Relaxed structures from a DFT study of CNH adsorbed on Si-terminated TiSi(210) (axes b < c < a)

They can include metastable forms and reference structures, such as a clean host or a free molecule. Learned potentials proposed many of the starting structures, and made any amorphous part.

A slab (CHNSi32Ti32), relaxed in rev-vdW-DF2 with the first 36 atoms held:
67
Lattice="10.9641 0 0 -4.5495 8.8918 0 0 0 25" pbc="T T F"
Si -0.157 1.901 6
Si 4.657 3.206 6
Si -2.432 6.347 6
Si 2.382 7.652 6
Ti 2.087 3.151 6.142
Ti 6.984 4.295 6.142
Ti -0.188 7.597 6.142
Ti 4.709 8.741 6.142
Ti 1.447 0.019 6.636
Ti 6.344 1.162 6.636
Ti -0.828 4.465 6.636
Ti 4.069 5.608 6.636
Si 3.774 1.107 6.778
Si 8.588 2.413 6.778
Si 1.499 5.553 6.778
Si 6.313 6.859 6.778
Si 8.401 0.67 8.426
Si 2.251 1.975 8.426
Si 6.126 5.116 8.426
Si -0.024 6.421 8.426
Ti -0.319 1.92 8.568
Ti 4.578 3.064 8.568
Ti -2.594 6.366 8.568
Ti 2.303 7.51 8.568
Ti 7.73 3.234 9.062
Ti 1.663 4.377 9.062
Ti 5.455 7.68 9.062
Ti -0.612 8.823 9.062
Si 6.182 1.181 9.204
Si -0.907 4.322 9.204
Si 3.907 5.627 9.204
Si -3.182 8.768 9.204
Si -0.155 0.744 10.852
Si 3.72 3.885 10.852
Si -2.43 5.19 10.852
Si 1.445 8.331 10.852
Ti 8.232 0.683 11.045
Ti 2.177 1.821 11.033
Ti 5.951 5.141 11.02
Ti -0.104 6.27 11.037
Ti 5.321 1.998 11.498
Ti -0.744 3.143 11.51
Ti 3.048 6.449 11.484
Ti -3.021 7.588 11.512
Si 7.636 3.122 11.601
Si 1.518 4.353 11.623
Si -0.758 8.794 11.62
Si 5.361 7.573 11.657
Ti -0.203 0.64 13.356
Si 6.208 3.885 13.389
Ti -2.472 5.078 13.353
Ti 1.314 8.402 13.352
Si 1.303 2.729 13.521
Ti 3.592 3.986 13.462
Si -0.958 7.187 13.535
Si 3.925 8.386 13.526
Ti 2.945 0.832 13.76
Ti 7.856 1.908 13.766
Ti 0.623 5.255 13.762
Ti 5.598 6.356 13.947
Si 2.839 6.363 14.091
Si 5.244 1.861 14.184
Si -0.945 3.171 14.188
Si -3.179 7.658 14.197
C 4.317 4.966 15.057
N 5.134 5.656 15.804
H 5.45 5.363 16.73

A slab (CHNSi32Ti32), relaxed in rev-vdW-DF2 with the first 36 atoms held:
67
Lattice="10.9641 0 0 -4.5495 8.8918 0 0 0 25" pbc="T T F"
Si -0.157 1.901 6
Si 4.657 3.206 6
Si -2.432 6.347 6
Si 2.382 7.652 6
Ti 2.087 3.151 6.142
Ti 6.984 4.295 6.142
Ti -0.188 7.597 6.142
Ti 4.709 8.741 6.142
Ti 1.447 0.019 6.636
Ti 6.344 1.162 6.636
Ti -0.828 4.465 6.636
Ti 4.069 5.608 6.636
Si 3.774 1.107 6.778
Si 8.588 2.413 6.778
Si 1.499 5.553 6.778
Si 6.313 6.859 6.778
Si 8.401 0.67 8.426
Si 2.251 1.975 8.426
Si 6.126 5.116 8.426
Si -0.024 6.421 8.426
Ti -0.319 1.92 8.568
Ti 4.578 3.064 8.568
Ti -2.594 6.366 8.568
Ti 2.303 7.51 8.568
Ti 7.73 3.234 9.062
Ti 1.663 4.377 9.062
Ti 5.455 7.68 9.062
Ti -0.612 8.823 9.062
Si 6.182 1.181 9.204
Si -0.907 4.322 9.204
Si 3.907 5.627 9.204
Si -3.182 8.768 9.204
Si -0.155 0.744 10.852
Si 3.72 3.885 10.852
Si -2.43 5.19 10.852
Si 1.445 8.331 10.852
Ti 8.23 0.705 11.014
Ti 2.166 1.818 11.047
Ti 5.959 5.136 11.044
Ti -0.098 6.27 11.034
Ti 5.325 2.001 11.514
Ti -0.75 3.142 11.492
Ti 3.043 6.431 11.487
Ti -3.015 7.579 11.501
Si 1.519 4.337 11.62
Si 5.359 7.577 11.61
Si -0.756 8.793 11.624
Si 7.622 3.129 11.664
Ti 3.595 3.933 13.352
Ti -2.504 5.096 13.355
Si 3.864 8.312 13.359
Ti 1.301 8.371 13.353
Ti -0.281 0.651 13.479
Si 1.331 2.734 13.546
Si 6.177 3.918 13.54
Si -0.966 7.169 13.523
Ti 2.956 0.823 13.778
Ti 0.698 5.3 13.754
Ti 5.602 6.354 13.762
Ti 7.885 1.884 13.929
Si -0.888 3.301 14.09
Si 5.214 1.849 14.208
Si 2.978 6.307 14.197
Si -3.192 7.622 14.19
C 9.511 0.941 15.083
N 8.474 1.237 15.79
H 8.297 0.952 16.754

A slab (CHNSi32Ti32), relaxed in rev-vdW-DF2 with the first 36 atoms held:
67
Lattice="10.9641 0 0 -4.5495 8.8918 0 0 0 25" pbc="T T F"
Si -0.157 1.901 6
Si 4.657 3.206 6
Si -2.432 6.347 6
Si 2.382 7.652 6
Ti 2.087 3.151 6.142
Ti 6.984 4.295 6.142
Ti -0.188 7.597 6.142
Ti 4.709 8.741 6.142
Ti 1.447 0.019 6.636
Ti 6.344 1.162 6.636
Ti -0.828 4.465 6.636
Ti 4.069 5.608 6.636
Si 3.774 1.107 6.778
Si 8.588 2.413 6.778
Si 1.499 5.553 6.778
Si 6.313 6.859 6.778
Si 8.401 0.67 8.426
Si 2.251 1.975 8.426
Si 6.126 5.116 8.426
Si -0.024 6.421 8.426
Ti -0.319 1.92 8.568
Ti 4.578 3.064 8.568
Ti -2.594 6.366 8.568
Ti 2.303 7.51 8.568
Ti 7.73 3.234 9.062
Ti 1.663 4.377 9.062
Ti 5.455 7.68 9.062
Ti -0.612 8.823 9.062
Si 6.182 1.181 9.204
Si -0.907 4.322 9.204
Si 3.907 5.627 9.204
Si -3.182 8.768 9.204
Si -0.155 0.744 10.852
Si 3.72 3.885 10.852
Si -2.43 5.19 10.852
Si 1.445 8.331 10.852
Ti 8.234 0.685 11.033
Ti 2.203 1.815 11.015
Ti 5.952 5.131 11.041
Ti -0.125 6.292 11.036
Ti 5.32 1.993 11.506
Ti -0.767 3.16 11.484
Ti 3.046 6.45 11.508
Ti -3.013 7.589 11.522
Si 7.616 3.129 11.619
Si 1.508 4.384 11.582
Si 5.35 7.566 11.612
Si -0.75 8.808 11.709
Si 1.126 2.616 13.205
Ti -0.242 0.555 13.35
Ti 3.553 3.815 13.393
Ti -2.473 5.056 13.363
Ti 1.355 8.292 13.361
Si 6.193 3.892 13.532
Si 3.914 8.339 13.506
Si -0.936 7.149 13.573
Ti 7.873 1.862 13.738
Ti 5.613 6.336 13.764
Ti 0.772 5.108 13.884
Ti 2.935 0.971 13.956
Si 5.366 1.75 14.127
Si -0.992 3.123 14.193
Si 3.021 6.281 14.202
Si -3.173 7.619 14.214
C 1.865 3.739 14.816
N 2.726 2.77 15.214
H 3.19 2.919 16.12

A slab (CHNSi32Ti32), relaxed in rev-vdW-DF2 with the first 36 atoms held:
67
Lattice="10.9641 0 0 -4.5495 8.8918 0 0 0 25" pbc="T T F"
Si -0.157 1.901 6
Si 4.657 3.206 6
Si -2.432 6.347 6
Si 2.382 7.652 6
Ti 2.087 3.151 6.142
Ti 6.984 4.295 6.142
Ti -0.188 7.597 6.142
Ti 4.709 8.741 6.142
Ti 1.447 0.019 6.636
Ti 6.344 1.162 6.636
Ti -0.828 4.465 6.636
Ti 4.069 5.608 6.636
Si 3.774 1.107 6.778
Si 8.588 2.413 6.778
Si 1.499 5.553 6.778
Si 6.313 6.859 6.778
Si 8.401 0.67 8.426
Si 2.251 1.975 8.426
Si 6.126 5.116 8.426
Si -0.024 6.421 8.426
Ti -0.319 1.92 8.568
Ti 4.578 3.064 8.568
Ti -2.594 6.366 8.568
Ti 2.303 7.51 8.568
Ti 7.73 3.234 9.062
Ti 1.663 4.377 9.062
Ti 5.455 7.68 9.062
Ti -0.612 8.823 9.062
Si 6.182 1.181 9.204
Si -0.907 4.322 9.204
Si 3.907 5.627 9.204
Si -3.182 8.768 9.204
Si -0.155 0.744 10.852
Si 3.72 3.885 10.852
Si -2.43 5.19 10.852
Si 1.445 8.331 10.852
Ti 8.235 0.696 11.033
Ti 2.181 1.817 11.014
Ti 5.948 5.137 11.047
Ti -0.104 6.274 11.046
Ti 5.319 1.997 11.495
Ti -0.76 3.149 11.485
Ti 3.042 6.456 11.503
Ti -3.018 7.59 11.513
Si 7.615 3.14 11.62
Si 1.524 4.358 11.609
Si 5.347 7.579 11.625
Si -0.76 8.796 11.666
Ti -0.209 0.606 13.353
Si 1.245 2.716 13.357
Ti -2.466 5.064 13.35
Ti 1.325 8.329 13.357
Ti 3.568 3.839 13.477
Si 6.202 3.922 13.542
Si -0.965 7.166 13.545
Si 3.906 8.359 13.521
Ti 7.913 1.909 13.753
Ti 0.673 5.269 13.762
Ti 5.604 6.359 13.775
Ti 2.93 0.847 13.934
Si 5.363 1.797 14.093
Si -0.903 3.175 14.196
Si 2.969 6.293 14.189
Si -3.21 7.595 14.209
C 3.106 2.724 15.083
N 2.745 1.712 15.794
H 2.412 1.74 16.759

A slab (CHNSi32Ti32), relaxed in rev-vdW-DF2 with the first 36 atoms held:
67
Lattice="10.9641 0 0 -4.5495 8.8918 0 0 0 25" pbc="T T F"
Si -0.157 1.901 6
Si 4.657 3.206 6
Si -2.432 6.347 6
Si 2.382 7.652 6
Ti 2.087 3.151 6.142
Ti 6.984 4.295 6.142
Ti -0.188 7.597 6.142
Ti 4.709 8.741 6.142
Ti 1.447 0.019 6.636
Ti 6.344 1.162 6.636
Ti -0.828 4.465 6.636
Ti 4.069 5.608 6.636
Si 3.774 1.107 6.778
Si 8.588 2.413 6.778
Si 1.499 5.553 6.778
Si 6.313 6.859 6.778
Si 8.401 0.67 8.426
Si 2.251 1.975 8.426
Si 6.126 5.116 8.426
Si -0.024 6.421 8.426
Ti -0.319 1.92 8.568
Ti 4.578 3.064 8.568
Ti -2.594 6.366 8.568
Ti 2.303 7.51 8.568
Ti 7.73 3.234 9.062
Ti 1.663 4.377 9.062
Ti 5.455 7.68 9.062
Ti -0.612 8.823 9.062
Si 6.182 1.181 9.204
Si -0.907 4.322 9.204
Si 3.907 5.627 9.204
Si -3.182 8.768 9.204
Si -0.155 0.744 10.852
Si 3.72 3.885 10.852
Si -2.43 5.19 10.852
Si 1.445 8.331 10.852
Ti 8.23 0.701 11.035
Ti 2.171 1.826 11.035
Ti 5.955 5.144 11.03
Ti -0.088 6.261 11.031
Ti 5.31 2.002 11.511
Ti -0.754 3.138 11.505
Ti 3.047 6.431 11.505
Ti -3.03 7.593 11.5
Si 7.616 3.133 11.62
Si 1.513 4.341 11.639
Si 5.34 7.579 11.626
Si -0.756 8.795 11.606
Ti 3.605 3.86 13.334
Ti -0.202 0.631 13.352
Ti -2.482 5.055 13.353
Si -1.017 7.15 13.426
Si 1.308 2.714 13.518
Si 6.19 3.925 13.515
Ti 1.278 8.361 13.541
Si 3.925 8.356 13.497
Ti 2.95 0.823 13.743
Ti 7.883 1.914 13.765
Ti 5.624 6.353 13.778
Ti 0.711 5.315 13.853
Si 3.098 6.176 14.148
Si 5.226 1.892 14.189
Si -0.928 3.176 14.2
Si -3.198 7.641 14.187
C 1.159 6.789 15.116
N 1.286 7.991 15.575
H 1.202 8.287 16.548
